Relaxed point defects in ErVO4 (I41/a)

Each is one defect in a periodic cell, named by the atoms that it adds and removes. Nearby atoms may have rearranged, and its site needn't be the most stable one. Unless it was free, the lattice is the bulk crystal's, which may come from another functional.

One interstitial O atom (Er10O41V10), loosely relaxed in r2SCAN:
61
Lattice="7.484 2.4947 -5.5294 -2.4947 7.484 -5.5294 7.484 2.4947 5.5294" pbc="T T T"
O 4.228 7.413 -7.806
O 5.71 10.013 -7.791
Er 7.457 6.228 -6.876
V 4.982 8.706 -6.922
O 1.256 7.982 -6.005
O 6.22 7.972 -5.982
O 3.71 9.418 -5.997
O 8.557 9.476 -6.036
O 6.245 5.483 -5.061
O 11.262 10.5 -5.066
O 1.284 5.482 -5.006
O -1.291 7.011 -5.039
O 3.667 6.965 -5.009
O 8.538 6.918 -4.907
Er 7.481 3.766 -4.153
V -0.021 6.231 -4.152
V 4.967 6.211 -4.152
V 9.975 11.2 -4.152
Er 2.494 3.722 -4.141
V 9.958 6.246 -4.145
Er 7.424 8.73 -4.119
Er 2.46 8.752 -4.141
O 5.768 2.487 -3.256
O 4.262 4.892 -3.298
O 9.266 4.906 -3.275
O 9.244 9.899 -3.273
O -0.762 4.993 -3.192
O 0.734 7.48 -3.233
O 5.685 7.478 -3.204
O 10.699 7.371 -3.063
O 3.255 2.487 -2.31
O 11.727 4.931 -2.255
O 6.742 4.971 -2.264
O 13.224 7.513 -2.289
O 3.153 7.585 -2.262
O 6.718 9.956 -2.275
O 1.767 4.946 -2.218
O 8.182 7.546 -2.234
V 2.481 1.249 -1.379
Er 5.063 3.618 -1.432
Er 9.939 3.762 -1.384
V 12.457 6.234 -1.387
V 2.396 6.303 -1.391
Er 4.976 8.724 -1.368
V 7.471 6.253 -1.347
Er 9.963 8.705 -1.349
O 4.134 5.599 -0.911
O 1.218 2.013 -0.483
O 8.774 5.51 -0.483
O 13.749 5.506 -0.496
O 6.266 7.024 -0.378
O 11.21 6.971 -0.445
O 3.149 5.57 0.19
O 3.771 3.038 0.446
O 8.73 3.02 0.502
O 6.198 4.472 0.491
O 11.198 4.47 0.487
V 7.466 3.752 1.415
Er 5 6.23 1.436
O 6.723 2.457 2.293
O 8.216 5.047 2.301

One interstitial O atom (Er10O41V10, charge +2), loosely relaxed in r2SCAN:
61
Lattice="7.484 2.4947 -5.5294 -2.4947 7.484 -5.5294 7.484 2.4947 5.5294" pbc="T T T"
O 4.971 9.627 -8.532
O 4.156 7.305 -7.711
O 5.474 10.007 -7.308
Er 7.536 6.283 -6.994
V 4.694 8.344 -6.491
O 1.24 7.949 -6.019
O 6.272 7.936 -5.957
O 3.484 9.468 -5.964
O 8.691 9.472 -6.008
O -1.229 7.033 -5.154
O 6.293 5.524 -5.107
O 3.84 7.169 -5.144
O 1.344 5.508 -4.994
O 8.696 6.969 -5.041
O 11.244 10.547 -4.923
Er 7.613 3.952 -4.378
V 5.042 6.234 -4.168
V -0.015 6.251 -4.203
Er 7.483 8.708 -4.155
Er 2.519 3.747 -4.141
V 9.985 6.261 -4.138
Er 2.397 8.777 -4.103
V 9.942 11.205 -4.054
O 9.284 4.932 -3.259
O -0.785 5.028 -3.258
O 4.277 5.002 -3.268
O 9.215 9.896 -3.253
O 5.945 2.598 -3.161
O 0.599 7.517 -3.203
O 5.739 7.477 -3.234
O 10.73 7.513 -3.219
O 3.49 2.431 -2.421
O 1.81 4.932 -2.28
O 6.779 4.979 -2.321
O 11.73 4.997 -2.255
O 3.199 7.529 -2.293
O 8.203 7.486 -2.301
O 13.275 7.515 -2.32
O 6.745 9.946 -2.326
V 2.571 1.236 -1.484
V 2.489 6.248 -1.378
V 7.484 6.222 -1.365
V 12.511 6.276 -1.386
Er 9.89 8.604 -1.364
Er 4.994 8.74 -1.398
Er 5.01 3.829 -1.322
Er 10.016 3.783 -1.337
O 1.342 2.084 -0.607
O 8.821 5.527 -0.492
O 13.802 5.523 -0.518
O 3.787 5.57 -0.456
O 6.217 6.996 -0.466
O 11.272 7.043 -0.434
O 8.786 3.001 0.494
O 3.77 3.056 0.471
O 6.28 4.517 0.468
O 11.305 4.502 0.477
V 7.52 3.743 1.404
Er 5.012 6.217 1.401
O 6.741 2.45 2.256
O 8.305 5.026 2.283

One interstitial O atom (Er10O41V10, charge +1, atomic moments summing to 0.9 μB), loosely relaxed in r2SCAN:
61
Lattice="7.484 2.4947 -5.5294 -2.4947 7.484 -5.5294 7.484 2.4947 5.5294" pbc="T T T"
O 4.226 7.413 -7.757
O 5.774 9.957 -7.801
Er 7.478 6.187 -6.861
V 5.007 8.695 -6.892
O 6.231 7.933 -5.957
O 1.274 8.013 -5.965
O 3.747 9.455 -5.971
O 8.498 9.523 -6.049
O 1.227 5.463 -5.024
O 6.282 5.47 -5.045
O -1.214 6.998 -4.98
O 3.656 6.969 -4.996
O 8.679 6.979 -4.979
O 11.29 10.462 -5.014
V 4.975 6.208 -4.165
Er 2.492 3.707 -4.138
Er 7.471 3.735 -4.136
V 0.001 6.195 -4.08
V 9.974 6.233 -4.099
Er 7.423 8.719 -4.115
Er 2.503 8.793 -4.137
V 9.974 11.197 -4.144
O 4.277 4.875 -3.331
O 9.254 4.884 -3.28
O 9.234 9.906 -3.273
O 5.782 2.453 -3.22
O -0.771 4.937 -3.189
O 5.694 7.458 -3.2
O 0.908 7.363 -3.089
O 10.71 7.46 -3.131
O 3.253 2.496 -2.292
O 1.693 4.939 -2.301
O 6.753 4.927 -2.259
O 11.691 4.987 -2.284
O 8.186 7.488 -2.246
O 13.232 7.489 -2.24
O 3.197 7.696 -2.246
O 6.752 9.923 -2.249
V 2.182 6.447 -1.63
V 2.496 1.242 -1.368
Er 5.083 3.603 -1.437
Er 9.899 3.805 -1.363
Er 5.004 8.736 -1.351
V 7.43 6.233 -1.341
V 12.452 6.219 -1.35
Er 9.946 8.715 -1.34
O 3.917 5.563 -1.122
O 1.218 1.98 -0.47
O 13.73 5.453 -0.455
O 11.185 6.982 -0.454
O 8.723 5.502 -0.445
O 6.163 6.974 -0.421
O 3.208 5.795 -0.006
O 3.769 3.11 0.445
O 8.73 3.003 0.5
O 6.163 4.49 0.498
O 11.214 4.483 0.484
V 7.461 3.757 1.393
Er 5.029 6.222 1.516
O 6.745 2.482 2.307
O 8.219 5.013 2.309

One interstitial O atom (Er28O113V28, charge -2), relaxed in r2SCAN:
169
Lattice="0 -4.9893 -11.0588 -2.4947 12.4734 -5.5294 12.4734 -2.4947 5.5294" pbc="T T T"
O -0.76 4.989 -14.312
O -1.754 7.522 -13.351
O 1.75 4.957 -13.34
Er -0.012 3.752 -12.466
V 2.493 6.243 -12.452
Er -0.041 -1.221 -12.447
Er 4.984 3.742 -12.438
O 1.199 2 -11.552
O 1.215 6.989 -11.552
O 3.715 0.487 -11.534
O -1.223 5.502 -11.549
O 3.765 5.512 -11.537
O 3.601 -2.074 -10.646
O 1.161 -0.493 -10.571
O -1.204 3.022 -10.557
O 3.75 2.997 -10.576
O 8.749 3.032 -10.557
O 1.222 4.492 -10.574
O 6.192 4.518 -10.558
O -1.186 8.004 -10.601
O 5.814 -0.85 -10.394
O 7.575 0.705 -10.297
Er 0.004 -3.733 -9.693
Er 5.029 -3.659 -9.687
V 2.452 -1.237 -9.682
Er 5.153 1.209 -9.742
Er -0.015 1.259 -9.692
V 2.498 3.737 -9.671
V 7.479 3.794 -9.653
Er 0.007 6.241 -9.687
Er 4.984 6.25 -9.67
V 7.434 -1.121 -9.629
O 3.24 -4.948 -8.797
O 6.809 -2.566 -8.76
O 1.715 -2.509 -8.754
O 3.268 0.006 -8.802
O 1.739 2.46 -8.773
O 3.251 5.02 -8.772
O 8.238 5.074 -8.771
O 1.754 7.449 -8.785
O -1.761 9.986 -8.752
O 6.737 2.595 -8.668
O 8.374 -0.275 -8.354
O 5.724 -4.954 -7.825
O 4.255 -2.508 -7.829
O 0.753 0.036 -7.815
O 10.782 0.027 -7.819
O 5.786 0.054 -7.803
O 9.232 2.44 -7.817
O -0.74 2.458 -7.795
O 4.253 2.463 -7.82
O 0.748 5.021 -7.805
O 5.734 5.058 -7.781
O -0.73 7.471 -7.82
O 4.241 7.468 -7.807
O 0.779 10.018 -7.844
O 9.29 -2.647 -7.722
V 9.969 -6.234 -6.914
Er 2.501 -3.739 -6.937
Er 7.473 -3.738 -6.926
V 0.007 -1.238 -6.909
V 5.01 -1.23 -6.931
V 9.927 -1.222 -6.949
Er 2.516 1.247 -6.943
Er 7.518 1.237 -6.861
V 0.007 3.74 -6.902
V 5.004 3.735 -6.922
V 9.976 3.733 -6.94
Er 2.501 6.228 -6.912
Er 7.491 6.243 -6.901
V 0.034 8.747 -6.92
V 5.001 8.733 -6.902
O 11.237 -6.987 -6.014
O 8.699 -5.48 -6.009
O 1.281 -1.986 -6.004
O 6.268 -1.971 -6.009
O 11.227 -1.95 -6.03
O 3.733 -0.493 -6.025
O 1.292 2.994 -6.011
O 6.253 3.003 -5.977
O 3.731 4.478 -6.005
O 8.694 4.478 -6.044
O 1.317 7.99 -6.03
O 6.27 7.978 -6.001
O -1.144 9.534 -5.964
O 3.733 9.49 -6.004
O 8.779 -0.488 -5.871
O 11.229 -4.48 -5.053
O 3.718 -2.984 -5.056
O 1.276 0.508 -5.05
O 3.7 6.972 -5.062
O -1.281 12.003 -5.058
O 6.255 -4.476 -5.048
O 8.669 -3.012 -5.012
O 6.281 0.506 -5.028
O 3.715 1.988 -5.05
O 8.701 2.017 -5.027
O 1.286 5.484 -5.048
O 6.301 5.502 -5.001
O -1.232 6.968 -5.048
O 8.711 6.987 -5.041
O 1.311 10.487 -5.035
V 4.987 6.25 -4.152
V 9.993 6.221 -4.167
Er 2.494 8.736 -4.152
V -0.006 11.226 -4.164
V 4.984 -3.732 -4.143
V 9.966 -3.733 -4.136
Er 7.495 -1.253 -4.124
Er 2.489 -1.244 -4.141
V -0.005 1.247 -4.141
V 9.977 1.243 -4.137
V 4.992 1.254 -4.144
Er 2.503 3.74 -4.143
Er 7.48 3.747 -4.123
V 0.016 6.235 -4.133
Er 7.49 8.71 -4.099
O 9.265 4.889 -3.365
O 4.251 -0.031 -3.255
O 0.746 2.528 -3.257
O 10.752 2.513 -3.257
O -0.754 4.948 -3.259
O 5.698 7.548 -3.289
O 4.228 9.958 -3.251
O 9.228 -5.011 -3.229
O 5.75 -2.467 -3.242
O 10.721 -2.453 -3.243
O 9.242 -0.015 -3.199
O 5.735 2.527 -3.235
O 4.282 4.967 -3.224
O 0.777 7.517 -3.247
O 11.719 -5 -2.276
O 8.248 -2.466 -2.269
O 6.751 -0.072 -2.287
O 1.746 -0.032 -2.281
O 3.229 2.504 -2.3
O 8.25 2.498 -2.306
O 1.736 4.956 -2.299
O 3.246 7.508 -2.283
O 6.719 9.965 -2.288
O 8.132 7.551 -2.183
O 6.852 4.915 -2.07
Er 4.985 -1.238 -1.37
Er 9.986 -1.242 -1.354
V 2.473 1.249 -1.37
V 7.494 1.228 -1.411
Er 10.007 3.741 -1.418
V 2.477 6.239 -1.39
Er 9.954 8.675 -1.364
Er 4.962 3.732 -1.347
V 7.553 6.209 -1.155
O 9.23 5.645 -0.83
O 6.19 1.937 -0.556
O 6.05 7.018 -0.56
O 11.207 -2.991 -0.471
O 3.766 0.492 -0.498
O 8.758 0.528 -0.452
O 1.159 2 -0.517
O 11.199 1.979 -0.473
O 8.765 -2.003 0.483
O 6.212 -0.485 0.488
O 11.186 -0.493 0.501
O 8.716 3.154 0.488
Er 9.782 6.104 1.337
V 7.482 -1.251 1.377
Er 9.939 1.283 1.399
O 11.734 -2.536 2.288
O 8.234 0.008 2.29
O 10.734 0.009 3.228

One interstitial O atom (Er28O113V28, charge -1, atomic moments summing to 0.9 μB), loosely relaxed in r2SCAN:
169
Lattice="0 -4.9893 -11.0588 -2.4947 12.4734 -5.5294 12.4734 -2.4947 5.5294" pbc="T T T"
O -0.743 4.985 -14.31
O 1.759 4.959 -13.335
O -1.745 7.517 -13.35
Er -0.005 3.752 -12.456
Er -0.021 -1.232 -12.446
V 2.478 1.259 -12.448
Er 4.991 3.749 -12.441
V 2.502 6.243 -12.445
O -1.219 5.498 -11.551
O 3.718 0.499 -11.523
O 1.206 2.005 -11.545
O 3.778 5.506 -11.536
O 1.226 6.991 -11.546
O 3.691 -2.032 -10.608
O 1.185 -0.496 -10.573
O -1.199 3.011 -10.57
O 3.747 3.013 -10.576
O 8.786 3.057 -10.574
O 1.218 4.501 -10.573
O 6.214 4.487 -10.562
O -1.176 8.002 -10.602
O 5.933 -0.664 -10.389
Er 0.002 -3.739 -9.685
Er 5.012 -3.705 -9.68
V 2.47 -1.244 -9.683
V 7.462 -1.189 -9.657
Er -0.006 1.253 -9.682
Er 4.99 1.258 -9.682
V 7.494 3.75 -9.66
V 2.488 3.754 -9.665
Er 0.009 6.249 -9.684
Er 5.002 6.243 -9.675
O 3.249 -4.95 -8.786
O 6.809 -2.584 -8.804
O 1.735 -2.516 -8.765
O 3.235 0.022 -8.78
O 1.746 2.469 -8.77
O 6.76 2.46 -8.763
O 3.252 5.029 -8.77
O 8.236 5.034 -8.768
O 1.763 7.454 -8.78
O -1.752 9.985 -8.753
O 8.268 -0.223 -8.452
O 5.739 -4.958 -7.821
O 4.267 -2.504 -7.821
O 0.75 0.034 -7.807
O 10.755 0.037 -7.832
O 5.715 0.072 -7.764
O 9.237 2.441 -7.833
O -0.73 2.46 -7.8
O 4.242 2.474 -7.809
O 0.761 5.021 -7.809
O 5.745 5.018 -7.803
O -0.717 7.472 -7.809
O 4.254 7.459 -7.809
O 0.788 10.018 -7.835
O 9.281 -2.607 -7.748
Er 2.508 -3.737 -6.928
Er 7.488 -3.741 -6.919
V 0.007 -1.244 -6.907
V 5 -1.232 -6.896
V 9.963 -1.233 -6.938
Er 2.502 1.243 -6.909
Er 7.503 1.232 -6.876
V 0.023 3.739 -6.907
V 4.999 3.74 -6.906
V 9.981 3.73 -6.942
Er 2.507 6.238 -6.907
Er 7.497 6.237 -6.906
V 0.052 8.747 -6.913
V 5.006 8.732 -6.907
O 11.264 -6.973 -6.026
O 8.711 -5.489 -6.01
O 1.283 -1.988 -6.004
O 6.291 -1.974 -6.015
O 11.249 -1.96 -6.025
O 3.71 -0.5 -5.995
O 1.3 2.996 -6.006
O 6.268 2.995 -5.999
O 3.735 4.495 -5.995
O 8.704 4.476 -6.043
O 1.329 7.996 -6.02
O 6.276 7.98 -6.004
O 3.739 9.488 -6.005
O 8.769 -0.499 -5.919
O -1.111 9.554 -5.94
O 11.249 -4.481 -5.053
O 3.733 -2.987 -5.055
O -1.228 6.976 -5.054
O 3.716 6.981 -5.052
O -1.263 12.005 -5.053
O 6.271 -4.481 -5.047
O 8.691 -3.012 -5.022
O 1.279 0.507 -5.042
O 6.283 0.507 -5.022
O 3.726 1.997 -5.043
O 8.712 2.005 -5.039
O 1.295 5.49 -5.044
O 6.295 5.493 -5.021
O 8.716 6.986 -5.049
O 1.33 10.501 -5.028
V 4.998 6.245 -4.15
V 10.001 6.225 -4.175
V 0.012 11.233 -4.162
V 5 -3.733 -4.143
V 9.981 -3.741 -4.137
Er 7.505 -1.25 -4.132
Er 2.496 -1.247 -4.138
V 9.988 1.242 -4.147
V 0.003 1.253 -4.138
V 5.001 1.259 -4.134
Er 2.511 3.747 -4.136
Er 7.493 3.744 -4.139
V 0.025 6.237 -4.135
Er 2.508 8.736 -4.147
Er 7.496 8.727 -4.128
O 9.282 4.894 -3.363
O 10.762 2.51 -3.257
O -0.744 4.958 -3.253
O 5.72 7.534 -3.273
O 4.243 9.959 -3.251
O 9.24 -5.022 -3.235
O 5.759 -2.461 -3.244
O 10.731 -2.46 -3.244
O 4.254 -0.02 -3.24
O 9.253 -0.024 -3.222
O 0.759 2.53 -3.246
O 5.742 2.538 -3.233
O 4.282 4.974 -3.218
O 0.771 7.523 -3.244
O 11.728 -5.011 -2.279
O 8.25 -2.464 -2.273
O 1.754 -0.027 -2.279
O 6.756 -0.036 -2.278
O 3.247 2.525 -2.282
O 8.257 2.5 -2.308
O 1.743 4.964 -2.292
O 3.251 7.517 -2.278
O 6.732 9.961 -2.289
O 8.157 7.576 -2.229
O 6.848 4.934 -2.138
Er 5.003 -1.239 -1.375
Er 9.993 -1.243 -1.369
V 2.493 1.253 -1.374
V 7.498 1.251 -1.388
Er 10.028 3.708 -1.423
Er 9.981 8.696 -1.379
Er 4.981 3.761 -1.343
V 7.518 6.258 -1.258
O 9.299 5.711 -0.913
O 11.206 -2.993 -0.474
O 3.78 0.502 -0.49
O 8.771 0.521 -0.466
O 1.201 2.005 -0.496
O 6.209 1.997 -0.515
O 11.22 1.978 -0.472
O 6.079 6.984 -0.525
O 8.773 -1.995 0.479
O 6.227 -0.479 0.48
O 11.197 -0.495 0.495
O 8.76 3.083 0.467
O 7.904 5.625 0.463
Er 9.942 6.191 1.332
V 7.495 -1.246 1.377
Er 9.963 1.277 1.39
O 11.74 -2.527 2.288
O 8.247 0.013 2.288
O 10.739 0.021 3.23
V 9.984 -1.243 4.14
